Relaxed structures: Pnma Ru2Si(100) on Pnma Bi2S3(100)

3 cells of Ru2Si(100) on 2 of Bi2S3(100), with [010] along [010]; the film is strained by +0.2% and −0.4% in the plane and +0.4% along its normal. The learned potential PET-MAD placed the film on the substrate, for up to three pairs of terminations. DFT then relaxed up to 6 Å on each side of the interface, with the rest of the substrate held and the rest of the film rigid, and the same atoms of each slab alone.

The interface (32 Bi, 60 Ru, 48 S and 30 Si atoms), relaxed in r2SCAN+rVV10:
170
Lattice="3.9862 0 0 0 22.2035 0 0 0 50.4" pbc="T T F"
S 0.989 2.112 7.433
S 0.989 13.214 7.433
Bi 2.981 0.486 8.191
Bi 2.981 11.587 8.191
S 2.98 5.05 8.391
S 2.98 16.152 8.391
S 0.99 9.658 9.412
S 0.99 20.76 9.412
Bi 0.987 3.841 9.605
Bi 0.987 14.943 9.605
Bi 2.984 7.551 10.179
Bi 2.984 18.653 10.179
S 2.982 1.465 10.536
S 2.982 12.567 10.536
S 0.989 6.193 11.361
S 0.989 17.295 11.361
Bi 0.99 10.809 11.766
Bi 0.99 21.911 11.766
S 2.984 9.006 12.411
S 2.984 20.107 12.411
S 0.997 3.408 13.225
S 0.997 14.509 13.225
Bi 2.99 5.189 13.838
Bi 2.99 16.29 13.838
S 2.99 0.631 14.275
S 2.99 11.733 14.275
S 0.997 6.979 15.106
S 0.997 18.081 15.106
Bi 0.997 1.936 15.497
Bi 0.997 13.037 15.497
Bi 2.99 9.166 15.829
Bi 2.99 20.268 15.829
S 2.99 4.123 16.22
S 2.99 15.225 16.22
S 0.997 10.471 17.052
S 0.997 21.572 17.052
Bi 0.997 5.913 17.488
Bi 0.997 17.015 17.488
S 2.99 7.694 18.101
S 2.99 18.796 18.101
S 0.997 2.143 18.914
S 0.997 13.245 18.914
Bi 2.99 0.362 19.528
Bi 2.99 11.464 19.528
S 2.99 4.92 19.964
S 2.99 16.021 19.964
S 0.997 9.674 20.796
S 0.997 20.775 20.796
Bi 0.997 3.615 21.187
Bi 0.997 14.717 21.187
Bi 2.99 7.487 21.518
Bi 2.99 18.588 21.518
S 2.99 1.428 21.91
S 2.99 12.53 21.91
S 0.997 6.182 22.741
S 0.997 17.284 22.741
Bi 0.997 10.739 23.178
Bi 0.997 21.841 23.178
S 2.99 8.958 23.791
S 2.99 20.06 23.791
S 0.972 14.678 24.419
Bi 3.196 16.66 25.299
Bi 3.766 6.018 25.372
S 3.014 11.629 25.538
S 1.591 4.242 25.883
S 0.093 0.551 26.171
Bi 0.96 13.336 26.572
S 1.024 17.954 26.703
S 1.149 7.833 26.782
Bi 3.217 9.724 27.396
S 2.948 15.06 27.383
Bi 1.906 1.824 27.516
Bi 3.717 20.164 27.653
S 1.181 11.128 28.907
Bi 2.474 5.845 29.071
S 1.825 21.819 29.31
S 2.437 18.766 29.596
S 0.461 2.778 29.677
Bi 0.604 15.2 29.862
S 3.562 8.652 30.111
Ru 0.618 20.054 30.419
Ru 0.515 4.809 30.671
Ru 1.547 9.637 30.745
Ru 0.757 12.418 30.776
Ru 2.487 2.685 30.956
Ru 3.018 17.215 31.083
Ru 2.601 7.065 31.534
Ru 2.488 21.991 31.49
Ru 2.576 14.559 31.795
Si 2.69 12.165 32.03
Si 2.586 19.674 32.054
Si 0.501 0.924 32.183
Si 2.516 4.739 32.161
Si 0.6 8.158 32.51
Ru 0.674 18.222 32.573
Si 0.598 15.649 32.689
Ru 0.523 3.244 32.831
Ru 0.561 10.737 32.783
Ru 0.563 5.917 33.343
Ru 0.54 20.853 33.283
Ru 0.587 13.306 33.418
Ru 2.521 1.698 33.513
Ru 2.608 9.14 33.533
Ru 2.567 16.594 33.636
Ru 2.541 11.716 34.405
Ru 2.6 19.213 34.409
Ru 2.559 4.36 34.494
Si 2.587 14.231 34.546
Si 2.556 21.664 34.546
Si 2.557 6.83 34.561
Si 0.596 17.903 35.037
Si 0.571 3.109 35.205
Ru 0.571 8.013 35.209
Si 0.559 10.522 35.228
Ru 0.591 15.41 35.245
Ru 0.561 0.623 35.254
Ru 0.571 5.426 36.047
Ru 0.591 20.204 36.009
Ru 0.567 12.808 36.061
Ru 2.567 2.263 36.207
Ru 2.567 9.664 36.207
Ru 2.567 17.065 36.207
Ru 2.569 7.032 37.009
Ru 2.569 14.433 37.009
Ru 2.569 21.834 37.009
Si 2.568 4.548 37.2
Si 2.568 11.949 37.2
Si 2.568 19.35 37.2
Si 0.575 0.844 37.707
Si 0.575 8.245 37.707
Si 0.575 15.646 37.707
Ru 0.573 3.328 37.897
Ru 0.573 10.729 37.897
Ru 0.573 18.13 37.897
Ru 0.574 5.919 38.646
Ru 0.574 13.32 38.646
Ru 0.574 20.721 38.646
Ru 2.567 1.702 38.821
Ru 2.567 9.104 38.821
Ru 2.567 16.505 38.821
Ru 2.567 4.29 39.65
Ru 2.567 11.691 39.65
Ru 2.567 19.092 39.65
Si 2.567 6.778 39.687
Si 2.567 14.179 39.687
Si 2.567 21.58 39.687
Ru 0.575 0.66 40.341
Ru 0.575 8.061 40.341
Ru 0.575 15.462 40.341
Si 0.575 3.21 40.467
Si 0.575 10.612 40.467
Si 0.575 18.013 40.467
Ru 0.578 5.556 41.285
Ru 0.578 12.958 41.285
Ru 0.578 20.359 41.285
Ru 2.568 2.176 41.46
Ru 2.568 9.577 41.46
Ru 2.568 16.978 41.46
Ru 2.571 7.052 42.052
Ru 2.571 14.453 42.052
Ru 2.571 21.854 42.052
Si 2.57 4.509 42.277
Si 2.57 11.91 42.277
Si 2.57 19.312 42.277
Si 0.577 0.996 42.682
Si 0.577 8.397 42.682
Si 0.577 15.798 42.682
Ru 0.577 3.358 43.012
Ru 0.577 10.759 43.012
Ru 0.577 18.16 43.012

The strained slab of Pnma Ru2Si(100) alone (60 Ru and 30 Si atoms), relaxed in r2SCAN+rVV10:
90
Lattice="3.9862 0 0 0 22.2035 0 0 0 25.6" pbc="T T F"
Ru 0.508 5.283 6.753
Ru 0.508 12.684 6.753
Ru 0.508 20.085 6.753
Ru 2.502 1.87 6.862
Ru 2.502 9.271 6.862
Ru 2.502 16.672 6.862
Si 2.501 4.195 7.626
Ru 2.502 6.772 7.63
Si 2.501 11.596 7.626
Ru 2.502 14.173 7.63
Si 2.501 18.997 7.626
Ru 2.502 21.575 7.63
Si 0.509 0.775 7.943
Si 0.509 8.176 7.943
Si 0.509 15.578 7.943
Ru 0.509 3.132 8.429
Ru 0.509 10.533 8.429
Ru 0.509 17.934 8.429
Ru 0.509 5.842 9.21
Ru 0.509 13.243 9.21
Ru 0.509 20.644 9.21
Ru 2.502 1.501 9.391
Ru 2.502 8.902 9.391
Ru 2.502 16.303 9.391
Ru 2.502 4.188 10.102
Ru 2.502 11.589 10.102
Ru 2.502 18.99 10.102
Si 2.502 6.633 10.357
Si 2.502 14.034 10.357
Si 2.502 21.436 10.357
Si 0.509 2.948 10.847
Si 0.509 10.349 10.847
Si 0.509 17.75 10.847
Ru 0.509 0.452 11.059
Ru 0.509 7.853 11.059
Ru 0.509 15.254 11.059
Ru 0.509 5.236 11.828
Ru 0.509 12.637 11.828
Ru 0.509 20.039 11.828
Ru 2.501 2.13 11.999
Ru 2.501 9.531 11.999
Ru 2.501 16.932 11.999
Ru 2.503 6.899 12.802
Ru 2.503 14.3 12.802
Ru 2.503 21.701 12.802
Si 2.502 4.415 12.993
Si 2.502 11.816 12.993
Si 2.502 19.217 12.993
Si 0.509 0.711 13.5
Si 0.509 8.112 13.5
Si 0.509 15.513 13.5
Ru 0.507 3.195 13.69
Ru 0.507 10.596 13.69
Ru 0.507 17.997 13.69
Ru 0.507 5.786 14.439
Ru 0.507 13.187 14.439
Ru 0.507 20.588 14.439
Ru 2.501 1.569 14.614
Ru 2.501 8.97 14.614
Ru 2.501 16.372 14.614
Ru 2.5 4.157 15.443
Ru 2.5 11.558 15.443
Ru 2.5 18.959 15.443
Si 2.501 6.645 15.48
Si 2.501 14.046 15.48
Si 2.501 21.447 15.48
Ru 0.509 0.527 16.134
Ru 0.509 7.928 16.134
Ru 0.509 15.329 16.134
Si 0.509 3.077 16.26
Si 0.509 10.479 16.26
Si 0.509 17.88 16.26
Ru 0.512 5.423 17.077
Ru 0.512 12.825 17.077
Ru 0.512 20.226 17.077
Ru 2.502 2.043 17.253
Ru 2.502 9.444 17.253
Ru 2.502 16.845 17.253
Ru 2.504 6.919 17.845
Ru 2.504 14.32 17.845
Ru 2.504 21.721 17.845
Si 2.504 4.376 18.069
Si 2.504 11.777 18.069
Si 2.504 19.179 18.069
Si 0.511 0.863 18.475
Si 0.511 8.264 18.475
Si 0.511 15.665 18.475
Ru 0.511 3.225 18.805
Ru 0.511 10.626 18.805
Ru 0.511 18.027 18.805

The interface (32 Bi, 60 Ru, 48 S and 30 Si atoms), relaxed in r2SCAN+rVV10:
170
Lattice="3.9862 0 0 0 22.2035 0 0 0 50.4" pbc="T T F"
S 0.989 2.112 7.431
S 0.989 13.214 7.431
Bi 2.981 0.486 8.189
Bi 2.981 11.587 8.189
S 2.98 5.05 8.389
S 2.98 16.152 8.389
S 0.99 9.658 9.41
S 0.99 20.76 9.41
Bi 0.987 3.841 9.603
Bi 0.987 14.943 9.603
Bi 2.984 7.551 10.177
Bi 2.984 18.653 10.177
S 2.982 1.465 10.534
S 2.982 12.567 10.534
S 0.989 6.193 11.359
S 0.989 17.295 11.359
Bi 0.99 10.809 11.764
Bi 0.99 21.911 11.764
S 2.984 9.006 12.409
S 2.984 20.107 12.409
S 0.997 3.408 13.223
S 0.997 14.509 13.223
Bi 2.99 5.189 13.836
Bi 2.99 16.29 13.836
S 2.99 0.631 14.273
S 2.99 11.733 14.273
S 0.997 6.979 15.104
S 0.997 18.081 15.104
Bi 0.997 1.936 15.495
Bi 0.997 13.037 15.495
Bi 2.99 9.166 15.827
Bi 2.99 20.268 15.827
S 2.99 4.123 16.218
S 2.99 15.225 16.218
S 0.997 10.471 17.05
S 0.997 21.572 17.05
Bi 0.997 5.913 17.486
Bi 0.997 17.015 17.486
S 2.99 7.694 18.099
S 2.99 18.796 18.099
S 0.997 2.143 18.912
S 0.997 13.245 18.912
Bi 2.99 0.362 19.526
Bi 2.99 11.464 19.526
S 2.99 4.92 19.962
S 2.99 16.021 19.962
S 0.997 9.674 20.794
S 0.997 20.775 20.794
Bi 0.997 3.615 21.185
Bi 0.997 14.717 21.185
Bi 2.99 7.487 21.516
Bi 2.99 18.588 21.516
S 2.99 1.428 21.908
S 2.99 12.53 21.908
S 0.997 6.182 22.739
S 0.997 17.284 22.739
Bi 0.997 10.739 23.176
Bi 0.997 21.841 23.176
S 2.99 8.958 23.789
S 2.99 20.06 23.789
S 0.634 3.46 24.481
S 1.032 14.144 24.598
Bi 2.5 5.272 25.175
Bi 2.999 15.735 25.268
S 2.534 0.441 25.821
S 0.894 7.354 26.298
S 1.096 18.144 26.403
Bi 0.602 2.144 26.777
S 3.007 10.752 26.829
Bi 2.977 19.985 26.806
S 2.504 4.022 27.424
S 3.031 14.644 27.736
Bi 2.83 8.295 27.896
Bi 1.056 12.261 28.003
Bi 1.063 16.301 28.897
S 1.075 20.586 28.898
S 0.901 9.559 29.541
S 0.129 5.676 29.598
Bi 3.155 2.173 29.919
S 3.119 18.065 30.133
Ru 1.137 11.491 30.759
Ru 1.134 18.955 30.751
Si 1.173 13.921 30.929
Ru 1.133 4.024 31.017
Si 1.145 21.474 30.96
Si 1.262 6.719 31.055
Ru 1.149 16.138 31.637
Ru 1.162 1.488 31.714
Ru 1.204 8.954 31.686
Ru 3.175 5.722 31.838
Ru 3.161 13.153 31.837
Ru 3.139 20.565 31.85
Ru 3.139 17.854 32.368
Ru 3.162 10.584 32.486
Ru 3.169 3.123 32.6
Si 3.195 8.102 32.893
Si 3.152 15.496 32.949
Si 3.158 0.642 32.952
Si 1.151 19.109 33.244
Si 1.175 11.708 33.327
Si 1.2 4.333 33.426
Ru 1.192 6.857 33.52
Ru 1.164 14.204 33.531
Ru 1.159 21.583 33.559
Ru 1.16 2.016 34.327
Ru 1.163 9.466 34.31
Ru 1.158 16.865 34.265
Ru 3.162 12.583 34.438
Ru 3.152 19.924 34.416
Ru 3.188 5.191 34.483
Ru 3.154 0.391 35.319
Ru 3.166 7.827 35.286
Ru 3.155 15.223 35.299
Si 3.154 2.874 35.45
Si 3.159 10.297 35.464
Si 3.154 17.685 35.492
Si 1.171 6.58 35.978
Si 1.164 13.987 35.982
Si 1.163 21.365 35.981
Ru 1.169 4.083 36.141
Ru 1.166 11.511 36.145
Ru 1.163 18.899 36.148
Ru 1.165 1.459 36.961
Ru 1.165 8.86 36.961
Ru 1.165 16.261 36.961
Ru 3.16 5.742 37.108
Ru 3.16 13.143 37.108
Ru 3.16 20.544 37.108
Ru 3.158 3.11 37.91
Ru 3.158 10.511 37.91
Ru 3.158 17.912 37.91
Si 3.16 0.625 38.1
Si 3.16 8.027 38.1
Si 3.16 15.428 38.1
Si 1.166 4.334 38.576
Si 1.166 11.735 38.576
Si 1.166 19.137 38.576
Ru 1.168 6.797 38.788
Ru 1.168 14.198 38.788
Ru 1.168 21.599 38.788
Ru 1.167 2.029 39.585
Ru 1.167 9.43 39.585
Ru 1.167 16.831 39.585
Ru 3.16 5.162 39.753
Ru 3.16 12.563 39.753
Ru 3.16 19.964 39.753
Ru 3.162 0.357 40.522
Ru 3.162 7.758 40.522
Ru 3.162 15.16 40.522
Si 3.161 2.868 40.589
Si 3.161 10.269 40.589
Si 3.161 17.67 40.589
Si 1.169 6.54 41.204
Si 1.169 13.941 41.204
Si 1.169 21.342 41.204
Ru 1.17 4.057 41.555
Ru 1.17 11.458 41.555
Ru 1.17 18.859 41.555
Ru 1.167 1.499 42.156
Ru 1.167 8.9 42.156
Ru 1.167 16.302 42.156
Ru 3.162 5.626 42.357
Ru 3.162 13.027 42.357
Ru 3.162 20.428 42.357
Ru 3.159 3.09 42.893
Ru 3.159 10.491 42.893
Ru 3.159 17.892 42.893
Si 3.16 0.532 43.007
Si 3.16 7.934 43.007
Si 3.16 15.335 43.007

The strained slab of Pnma Ru2Si(100) alone (60 Ru and 30 Si atoms), relaxed in r2SCAN+rVV10:
90
Lattice="3.9862 0 0 0 22.2035 0 0 0 25.6" pbc="T T F"
Si 1.149 6.664 6.793
Si 1.149 14.065 6.793
Si 1.149 21.467 6.793
Ru 1.15 4.062 6.879
Ru 1.149 11.463 6.878
Ru 1.149 18.864 6.879
Ru 1.149 1.62 7.425
Ru 1.149 9.021 7.425
Ru 1.149 16.422 7.425
Ru 3.143 5.702 7.64
Ru 3.142 13.104 7.64
Ru 3.142 20.505 7.64
Ru 3.143 3.098 8.236
Ru 3.143 10.499 8.234
Ru 3.143 17.9 8.237
Si 3.143 0.676 8.617
Si 3.142 8.077 8.618
Si 3.142 15.478 8.618
Si 1.15 4.318 9.213
Si 1.149 11.719 9.212
Si 1.149 19.12 9.213
Ru 1.149 6.838 9.27
Ru 1.149 14.239 9.27
Ru 1.149 21.64 9.27
Ru 1.149 2.012 10.047
Ru 1.15 9.413 10.047
Ru 1.15 16.814 10.047
Ru 3.143 5.154 10.215
Ru 3.143 12.555 10.214
Ru 3.143 19.957 10.215
Ru 3.142 0.413 11.024
Ru 3.143 7.815 11.024
Ru 3.143 15.215 11.024
Si 3.143 2.851 11.248
Si 3.143 10.252 11.249
Si 3.143 17.654 11.248
Si 1.15 6.579 11.738
Si 1.15 13.98 11.738
Si 1.15 21.381 11.738
Ru 1.15 4.077 11.891
Ru 1.15 11.478 11.891
Ru 1.15 18.879 11.891
Ru 1.149 1.458 12.718
Ru 1.149 8.859 12.718
Ru 1.149 16.26 12.718
Ru 3.143 5.74 12.865
Ru 3.143 13.142 12.865
Ru 3.143 20.543 12.865
Ru 3.142 3.109 13.667
Ru 3.142 10.51 13.667
Ru 3.142 17.911 13.667
Si 3.143 0.624 13.857
Si 3.143 8.025 13.857
Si 3.143 15.427 13.857
Si 1.149 4.333 14.333
Si 1.149 11.734 14.333
Si 1.149 19.135 14.333
Ru 1.151 6.796 14.545
Ru 1.151 14.197 14.545
Ru 1.151 21.598 14.545
Ru 1.15 2.028 15.342
Ru 1.15 9.429 15.342
Ru 1.15 16.83 15.342
Ru 3.143 5.16 15.511
Ru 3.143 12.561 15.511
Ru 3.143 19.963 15.511
Ru 3.145 0.356 16.279
Si 3.145 2.867 16.346
Ru 3.145 7.757 16.279
Si 3.145 10.268 16.346
Ru 3.145 15.159 16.279
Si 3.145 17.669 16.346
Si 1.153 6.539 16.961
Si 1.153 13.94 16.961
Si 1.153 21.341 16.961
Ru 1.153 4.056 17.312
Ru 1.153 11.457 17.312
Ru 1.153 18.858 17.312
Ru 1.151 1.498 17.913
Ru 1.151 8.899 17.913
Ru 1.151 16.3 17.913
Ru 3.145 5.625 18.114
Ru 3.145 13.026 18.114
Ru 3.145 20.427 18.114
Ru 3.143 3.089 18.651
Ru 3.143 10.49 18.651
Ru 3.143 17.891 18.651
Si 3.143 0.531 18.764
Si 3.143 7.932 18.764
Si 3.143 15.334 18.764

The interface (32 Bi, 60 Ru, 48 S and 30 Si atoms), relaxed in r2SCAN+rVV10:
170
Lattice="3.9862 0 0 0 22.2035 0 0 0 50.4" pbc="T T F"
S 0.989 2.112 7.321
S 0.989 13.214 7.321
Bi 2.981 0.486 8.079
Bi 2.981 11.587 8.079
S 2.98 5.05 8.279
S 2.98 16.152 8.279
S 0.99 9.658 9.3
S 0.99 20.76 9.3
Bi 0.987 3.841 9.493
Bi 0.987 14.943 9.493
Bi 2.984 7.551 10.067
Bi 2.984 18.653 10.067
S 2.982 1.465 10.423
S 2.982 12.567 10.423
S 0.989 6.193 11.248
S 0.989 17.295 11.248
Bi 0.99 10.809 11.654
Bi 0.99 21.911 11.654
S 2.984 9.006 12.298
S 2.984 20.107 12.298
S 0.997 3.408 13.113
S 0.997 14.509 13.113
Bi 2.99 5.189 13.726
Bi 2.99 16.29 13.726
S 2.99 0.631 14.162
S 2.99 11.733 14.162
S 0.997 6.979 14.994
S 0.997 18.081 14.994
Bi 0.997 1.936 15.385
Bi 0.997 13.037 15.385
Bi 2.99 9.166 15.717
Bi 2.99 20.268 15.717
S 2.99 4.123 16.108
S 2.99 15.225 16.108
S 0.997 10.471 16.939
S 0.997 21.572 16.939
Bi 0.997 5.913 17.376
Bi 0.997 17.015 17.376
S 2.99 7.694 17.989
S 2.99 18.796 17.989
S 0.997 2.143 18.802
S 0.997 13.245 18.802
Bi 2.99 0.362 19.415
Bi 2.99 11.464 19.415
S 2.99 4.92 19.852
S 2.99 16.021 19.852
S 0.997 9.674 20.684
S 0.997 20.775 20.684
Bi 0.997 3.615 21.075
Bi 0.997 14.717 21.075
Bi 2.99 7.487 21.406
Bi 2.99 18.588 21.406
S 2.99 1.428 21.798
S 2.99 12.53 21.798
S 0.997 6.182 22.629
S 0.997 17.284 22.629
Bi 0.997 10.739 23.066
Bi 0.997 21.841 23.066
S 2.99 8.958 23.679
S 2.99 20.06 23.679
S 1.236 14.771 24.439
S 1.384 3.492 24.58
Bi 3.563 5.366 25.18
Bi 3.502 16.79 25.182
S 3.22 11.655 25.485
S 3.375 0.531 25.76
S 1.259 7.185 26.397
Bi 1.209 13.141 26.467
S 1.209 18.265 26.608
Bi 1.364 2.007 26.826
Bi 3.336 9.152 27.238
S 3.245 15.128 27.314
S 3.416 4.093 27.597
Bi 3.396 20.479 27.603
S 1.272 10.674 28.455
S 1.313 21.964 28.859
Bi 1.442 5.633 28.963
Bi 1.251 16.005 28.96
S 3.273 7.767 29.614
S 3.256 18.779 29.824
Ru 1.228 3.35 30.691
Ru 1.227 10.746 30.712
Ru 1.262 18.046 30.676
Ru 1.246 0.572 31.069
Ru 1.263 7.915 31.108
Ru 1.251 15.38 31.492
Si 1.25 13.017 31.611
Si 3.233 1.677 31.818
Si 1.235 5.633 31.781
Si 1.252 20.532 31.781
Ru 3.234 4.179 32.098
Si 3.256 9.011 32.094
Ru 3.238 11.52 32.1
Ru 3.249 19.105 32.129
Si 3.245 16.469 32.254
Ru 3.245 6.733 32.918
Ru 3.245 14.045 32.934
Ru 3.242 21.663 32.909
Ru 1.248 2.514 33.137
Ru 1.259 9.884 33.197
Ru 1.252 17.451 33.243
Ru 1.251 12.517 34.005
Si 1.252 0.297 34.143
Ru 1.251 5.145 34.058
Si 1.252 15.017 34.129
Ru 1.25 20.038 34.07
Si 1.251 7.588 34.158
Si 3.242 3.834 34.544
Si 3.245 11.241 34.588
Si 3.243 18.679 34.661
Ru 3.246 8.791 34.815
Ru 3.245 16.187 34.79
Ru 3.245 1.441 34.854
Ru 3.244 6.179 35.582
Ru 3.244 13.579 35.564
Ru 3.245 21.015 35.605
Ru 1.251 3.042 35.797
Ru 1.251 10.44 35.801
Ru 1.251 17.864 35.83
Ru 1.253 0.443 36.581
Ru 1.253 7.844 36.581
Ru 1.253 15.245 36.581
Si 1.252 5.36 36.773
Si 1.252 12.761 36.773
Si 1.252 20.162 36.773
Si 3.245 1.657 37.28
Si 3.245 9.058 37.28
Si 3.245 16.459 37.28
Ru 3.243 4.141 37.469
Ru 3.243 11.542 37.469
Ru 3.243 18.943 37.469
Ru 3.244 6.771 38.196
Ru 3.244 14.173 38.196
Ru 3.244 21.574 38.196
Ru 1.251 2.484 38.439
Ru 1.251 9.885 38.439
Ru 1.251 17.286 38.439
Ru 1.25 5.088 39.219
Ru 1.25 12.489 39.219
Ru 1.25 19.89 39.219
Si 1.253 0.155 39.43
Si 1.253 7.556 39.43
Si 1.253 14.957 39.43
Si 3.243 3.903 39.93
Si 3.243 11.304 39.93
Si 3.243 18.706 39.93
Ru 3.245 1.445 39.999
Ru 3.245 8.847 39.999
Ru 3.245 16.248 39.999
Ru 3.244 6.25 40.729
Ru 3.244 13.652 40.729
Ru 3.244 21.053 40.729
Ru 1.25 2.998 41.107
Ru 1.25 10.399 41.107
Ru 1.25 17.8 41.107
Ru 1.252 0.464 41.921
Si 1.252 5.347 41.914
Ru 1.252 7.865 41.921
Si 1.252 12.748 41.914
Ru 1.252 15.266 41.921
Si 1.252 20.149 41.914
Si 3.243 1.968 42.379
Si 3.243 9.369 42.379
Si 3.243 16.77 42.379
Ru 3.244 4.364 42.664
Ru 3.244 11.765 42.664
Ru 3.244 19.167 42.664
Ru 3.249 6.924 43.124
Ru 3.249 14.325 43.124
Ru 3.249 21.727 43.124

The strained slab of Pnma Ru2Si(100) alone (60 Ru and 30 Si atoms), relaxed in r2SCAN+rVV10:
90
Lattice="3.9862 0 0 0 22.2035 0 0 0 25.6" pbc="T T F"
Ru 1.253 3.158 6.673
Ru 1.253 10.559 6.673
Ru 1.253 17.96 6.673
Ru 1.253 0.584 7.164
Ru 1.253 7.986 7.164
Ru 1.253 15.387 7.164
Si 1.253 5.604 7.441
Si 1.253 13.005 7.441
Si 1.253 20.406 7.441
Si 3.246 1.621 7.856
Ru 3.246 4.143 7.872
Si 3.246 9.022 7.856
Ru 3.246 11.544 7.872
Si 3.246 16.423 7.856
Ru 3.246 18.945 7.872
Ru 3.246 6.68 8.703
Ru 3.246 14.081 8.703
Ru 3.246 21.482 8.703
Ru 1.253 2.528 9.043
Ru 1.253 9.929 9.043
Ru 1.253 17.33 9.043
Ru 1.253 5.146 9.817
Ru 1.253 12.547 9.817
Ru 1.253 19.948 9.817
Si 1.253 0.192 9.876
Si 1.253 7.593 9.876
Si 1.253 14.994 9.876
Si 3.246 3.85 10.396
Si 3.246 11.251 10.396
Si 3.246 18.652 10.396
Ru 3.246 1.383 10.566
Ru 3.246 8.784 10.566
Ru 3.246 16.185 10.566
Ru 3.247 6.185 11.352
Ru 3.247 13.586 11.352
Ru 3.247 20.988 11.352
Ru 1.252 3.047 11.61
Ru 1.252 10.448 11.61
Ru 1.252 17.849 11.61
Ru 1.254 0.438 12.356
Ru 1.254 7.839 12.356
Ru 1.254 15.24 12.356
Si 1.253 5.355 12.547
Si 1.253 12.756 12.547
Si 1.253 20.157 12.547
Si 3.247 1.651 13.054
Si 3.247 9.052 13.054
Si 3.247 16.454 13.054
Ru 3.245 4.135 13.244
Ru 3.245 11.536 13.244
Ru 3.245 18.938 13.244
Ru 3.246 6.766 13.971
Ru 3.246 14.167 13.971
Ru 3.246 21.569 13.971
Ru 1.253 2.478 14.214
Ru 1.253 9.88 14.214
Ru 1.253 17.281 14.214
Ru 1.252 5.082 14.994
Ru 1.252 12.483 14.994
Ru 1.252 19.885 14.994
Si 1.254 0.149 15.204
Si 1.254 7.551 15.204
Si 1.254 14.952 15.204
Si 3.245 3.898 15.704
Si 3.245 11.299 15.704
Si 3.245 18.7 15.704
Ru 3.247 1.44 15.773
Ru 3.247 8.841 15.773
Ru 3.247 16.242 15.773
Ru 3.246 6.245 16.504
Ru 3.246 13.646 16.504
Ru 3.246 21.047 16.504
Ru 1.252 2.992 16.882
Ru 1.252 10.393 16.882
Ru 1.252 17.795 16.882
Ru 1.254 0.458 17.695
Si 1.253 5.342 17.689
Ru 1.254 7.86 17.695
Si 1.253 12.743 17.689
Ru 1.254 15.261 17.695
Si 1.253 20.144 17.689
Si 3.244 1.962 18.154
Si 3.244 9.364 18.154
Si 3.244 16.765 18.154
Ru 3.245 4.359 18.439
Ru 3.245 11.76 18.439
Ru 3.245 19.161 18.439
Ru 3.251 6.919 18.898
Ru 3.251 14.32 18.898
Ru 3.251 21.721 18.898
